Relaxed structures: P63mc GaN(11-20) on F-43m ZnS(100)

1 cell of GaN(11-20) on 2 of ZnS(100), with [1-100] along [001]; the film is strained by +3.6% and −2.6% in the plane and +0.1% along its normal. The learned potential PET-MAD placed the film on the substrate, for up to three pairs of terminations. DFT then relaxed up to 6 Å on each side of the interface, with the rest of the substrate held and the rest of the film rigid, and the same atoms of each slab alone.

The interface (24 Ga, 24 N, 14 S and 14 Zn atoms), relaxed in r2SCAN+rVV10:
76
Lattice="3.7975 3.7975 0 -3.7975 3.7975 0 0 0 50.4" pbc="T T F"
Zn 1.893 1.901 7.184
S -0.215 1.901 7.385
S 0.205 5.699 7.381
Zn -0.002 0.001 8.771
Zn -0.002 3.801 8.771
S -1.901 3.815 10.123
S 1.896 3.783 10.122
Zn -1.898 1.899 11.462
Zn 1.899 1.901 11.483
S 0 1.899 12.805
S 0 5.696 12.805
Zn 0 0 14.148
Zn 0 3.797 14.148
S -1.899 3.798 15.49
S 1.899 3.797 15.49
Zn -1.899 1.899 16.833
Zn 1.899 1.899 16.833
S 0 1.899 18.176
S 0 5.696 18.176
Zn 0.045 3.799 19.517
Zn 3.751 3.796 19.515
S -1.901 3.788 20.786
S 1.9 3.819 20.917
Zn -1.849 2.023 22.248
Zn -1.885 5.613 22.159
S -0.023 5.657 23.505
S 0.039 1.801 23.556
Zn 0.864 3.746 24.33
N 2.158 3.927 25.748
N -2.16 3.354 25.786
Ga -0.123 6.523 25.757
Ga -0.974 1.925 25.857
N 0.296 2.05 27.308
Ga 1.052 3.831 27.348
Ga -2.057 4.478 27.289
N -0.3 5.281 27.28
Ga -0.823 1.952 28.92
N -2.198 3.378 28.923
N 2.196 3.972 28.91
Ga -0.168 6.386 28.897
N 0.305 2.082 30.496
Ga 1.087 3.854 30.504
Ga -2.077 4.485 30.499
N -0.304 5.271 30.49
Ga -0.807 1.959 32.087
N -2.203 3.37 32.087
N 2.206 3.982 32.087
Ga -0.181 6.383 32.087
N 0.307 2.083 33.68
Ga 1.092 3.857 33.681
Ga -2.08 4.484 33.681
N -0.305 5.269 33.681
Ga -0.807 1.959 35.274
N -2.203 3.37 35.274
N 2.206 3.982 35.274
Ga -0.181 6.383 35.274
N 0.307 2.083 36.867
Ga 1.092 3.857 36.868
Ga -2.08 4.484 36.867
N -0.305 5.269 36.868
Ga -0.807 1.959 38.461
N -2.203 3.37 38.461
N 2.206 3.982 38.461
Ga -0.181 6.383 38.461
Ga 1.083 3.857 40.03
Ga -2.078 4.493 40.03
N 0.297 2.083 40.055
N -0.305 5.28 40.056
N -2.201 3.368 41.65
N 2.208 3.98 41.65
Ga -0.817 1.943 41.684
Ga -0.164 6.394 41.684
Ga 0.86 3.821 43.011
Ga -2.044 4.716 43.012
N 0.326 2.059 43.23
N -0.281 5.25 43.23

The strained slab of P63mc GaN(11-20) alone (24 Ga and 24 N atoms), relaxed in r2SCAN+rVV10:
48
Lattice="3.7975 3.7975 0 -3.7975 3.7975 0 0 0 30.72" pbc="T T F"
N -2.184 3.347 6.609
N 2.228 3.962 6.609
Ga -1.033 1.925 6.817
Ga -0.147 6.609 6.817
Ga 1.085 3.841 8.15
N 0.314 2.08 8.186
Ga -2.063 4.49 8.15
N -0.303 5.261 8.186
Ga -0.811 1.955 9.803
N -2.202 3.376 9.785
N 2.198 3.979 9.785
Ga -0.178 6.386 9.803
N 0.309 2.084 11.38
Ga 1.093 3.856 11.374
Ga -2.079 4.482 11.374
N -0.306 5.266 11.38
Ga -0.807 1.958 12.967
N -2.204 3.37 12.966
N 2.206 3.982 12.966
Ga -0.181 6.382 12.966
N 0.307 2.083 14.56
Ga 1.091 3.857 14.56
Ga -2.08 4.484 14.56
N -0.305 5.268 14.56
Ga -0.807 1.958 16.154
N -2.204 3.37 16.154
N 2.206 3.982 16.153
Ga -0.181 6.382 16.154
N 0.307 2.083 17.747
Ga 1.091 3.857 17.747
Ga -2.08 4.484 17.747
N -0.305 5.268 17.747
Ga -0.807 1.958 19.341
N -2.204 3.37 19.341
N 2.206 3.982 19.34
Ga -0.181 6.382 19.341
N 0.296 2.082 20.935
Ga 1.082 3.857 20.909
Ga -2.079 4.493 20.91
N -0.305 5.279 20.936
N -2.201 3.367 22.53
N 2.208 3.98 22.529
Ga -0.817 1.943 22.564
Ga -0.164 6.394 22.564
Ga 0.86 3.821 23.891
Ga -2.044 4.716 23.892
N 0.325 2.059 24.109
N -0.282 5.25 24.11

The interface (24 Ga, 24 N, 14 S and 14 Zn atoms), relaxed in r2SCAN+rVV10:
76
Lattice="3.7975 3.7975 0 -3.7975 3.7975 0 0 0 50.4" pbc="T T F"
S -0.004 1.899 6.622
Zn -0.004 0.452 8.232
Zn -0.002 3.349 8.23
S -1.901 3.801 9.494
S 1.893 3.801 9.495
Zn -1.876 5.699 10.848
Zn 1.87 5.699 10.85
S -0.003 1.899 12.175
S -0.003 5.697 12.204
Zn 0 0 13.531
Zn 0 3.797 13.531
S -1.899 3.798 14.873
S 1.899 3.797 14.873
Zn -1.899 1.899 16.216
Zn 1.899 1.899 16.216
S 0 1.899 17.558
S 0 5.696 17.558
Zn 0 0 18.901
Zn 0 3.797 18.901
S -1.898 3.826 20.212
S 1.896 3.775 20.271
Zn -1.883 1.948 21.521
Zn -1.92 5.652 21.637
S 0.057 5.677 22.878
S -0.07 1.851 22.955
Zn 0.163 3.756 24.256
Zn -0.093 7.482 24.332
S -1.855 4.115 25.07
N 0.745 3.791 26.23
N -0.247 6.83 26.326
Ga 1.872 2.248 26.41
Ga 1.24 5.643 26.412
Ga -0.557 3.669 27.792
Ga -0.026 0.418 27.858
N -1.332 1.903 27.874
N -2.048 4.975 27.993
N 0.526 3.785 29.437
Ga 1.906 2.354 29.503
Ga 1.309 5.556 29.475
N -0.12 6.93 29.479
Ga -0.592 3.653 31.041
Ga 0.026 0.465 31.055
N -1.374 1.877 31.055
N -2.004 5.043 31.085
Ga 1.926 2.373 32.647
N 0.515 3.77 32.647
Ga 1.3 5.544 32.647
N -0.097 6.955 32.647
Ga 0.027 0.475 34.24
N -1.383 1.871 34.24
Ga -0.599 3.646 34.24
N -1.995 5.057 34.24
Ga 1.926 2.373 35.834
N 0.515 3.77 35.834
Ga 1.3 5.544 35.834
N -0.097 6.955 35.834
Ga 0.027 0.475 37.427
N -1.383 1.871 37.427
Ga -0.599 3.646 37.427
N -1.995 5.057 37.427
Ga 1.926 2.373 39.021
N 0.515 3.77 39.021
Ga 1.3 5.544 39.021
N -0.097 6.955 39.021
Ga 0.028 0.484 40.59
N -1.394 1.871 40.615
Ga -0.608 3.645 40.59
N -1.995 5.068 40.616
Ga 1.942 2.384 42.244
N 0.517 3.768 42.209
Ga 1.289 5.529 42.244
N -0.094 6.953 42.21
Ga 0.063 0.707 43.572
Ga -0.831 3.609 43.571
N -1.365 1.847 43.789
N -1.972 5.038 43.79
